Relaxed crystal structures

HfC (P63/mmc), relaxed in r2SCAN:
{"group": "P6_3/mmc", "cell": {"a": 3.285, "c": 10.69}, "sites": [["Hf", "2a", 0, 0, 0], ["Hf", "2c", "1/3", "2/3", 0.25], ["C", "4f", "1/3", "2/3", 0.623]]}

HfTi4C4N (R-3m), relaxed in r2SCAN:
{"group": "R-3m", "cell": {"a": 3.098, "c": 37.834}, "sites": [["Hf", "3a", 0, 0, 0], ["Ti", "6c", 0, 0, 0.1998], ["Ti", "6c", 0, 0, 0.4019], ["C", "6c", 0, 0, 0.1026], ["C", "6c", 0, 0, 0.2968], ["N", "3b", 0, 0, 0.5]]}

Hf4TaC4N (C2/m), relaxed in r2SCAN:
{"group": "C2/m", "cell": {"a": 10.745, "b": 3.238, "c": 7.924, "beta": 119.47}, "sites": [["Ta", "2a", 0, 0, 0], ["Hf", "4i", 0.3984, 0, 0.6015], ["Hf", "4i", 0.8004, 0, 0.1977], ["C", "4i", 0.1978, 0, 0.297], ["C", "4i", 0.5969, 0, 0.9013], ["N", "2c", 0, 0, 0.5]]}

Hf4TiC4N (C2/m), relaxed in r2SCAN:
{"group": "C2/m", "cell": {"a": 10.7, "b": 3.231, "c": 7.896, "beta": 119.37}, "sites": [["Ti", "2a", 0, 0, 0], ["Hf", "4i", 0.3999, 0, 0.6047], ["Hf", "4i", 0.7991, 0, 0.1965], ["C", "4i", 0.1975, 0, 0.2969], ["C", "4i", 0.5969, 0, 0.9016], ["N", "2c", 0, 0, 0.5]]}

Hf4ZrC4N (C2/m), relaxed in r2SCAN:
{"group": "C2/m", "cell": {"a": 10.866, "b": 3.278, "c": 8.026, "beta": 119.47}, "sites": [["Zr", "2a", 0, 0, 0], ["Hf", "4i", 0.3992, 0, 0.6017], ["Hf", "4i", 0.8001, 0, 0.1998], ["C", "4i", 0.201, 0, 0.3045], ["C", "4i", 0.6011, 0, 0.8965], ["N", "2c", 0, 0, 0.5]]}

Hf2Zr2NbC4N (C2/m), relaxed in r2SCAN:
{"group": "C2/m", "cell": {"a": 10.817, "b": 3.26, "c": 7.98, "beta": 119.45}, "sites": [["Nb", "2a", 0, 0, 0], ["Zr", "4i", 0.3992, 0, 0.6025], ["Hf", "4i", 0.8004, 0, 0.1974], ["C", "4i", 0.1985, 0, 0.2949], ["C", "4i", 0.599, 0, 0.9025], ["N", "2c", 0, 0, 0.5]]}

Hf2Zr2NbC4N (R-3m), relaxed in r2SCAN:
{"group": "R-3m", "cell": {"a": 3.263, "c": 39.865}, "sites": [["Nb", "3a", 0, 0, 0], ["Zr", "6c", 0, 0, 0.2012], ["Hf", "6c", 0, 0, 0.3985], ["C", "6c", 0, 0, 0.0995], ["C", "6c", 0, 0, 0.3015], ["N", "3b", 0, 0, 0.5]]}

Hf2Zr2NbC4N (P63/mmc), relaxed in r2SCAN:
{"group": "P6_3/mmc", "cell": {"a": 3.266, "c": 26.52}, "sites": [["Nb", "2d", "1/3", "2/3", 0.75], ["Zr", "4f", "1/3", "2/3", 0.0527], ["Hf", "4e", 0, 0, 0.1537], ["C", "4f", "1/3", "2/3", 0.6001], ["C", "4f", "1/3", "2/3", 0.2013], ["N", "2a", 0, 0, 0]]}
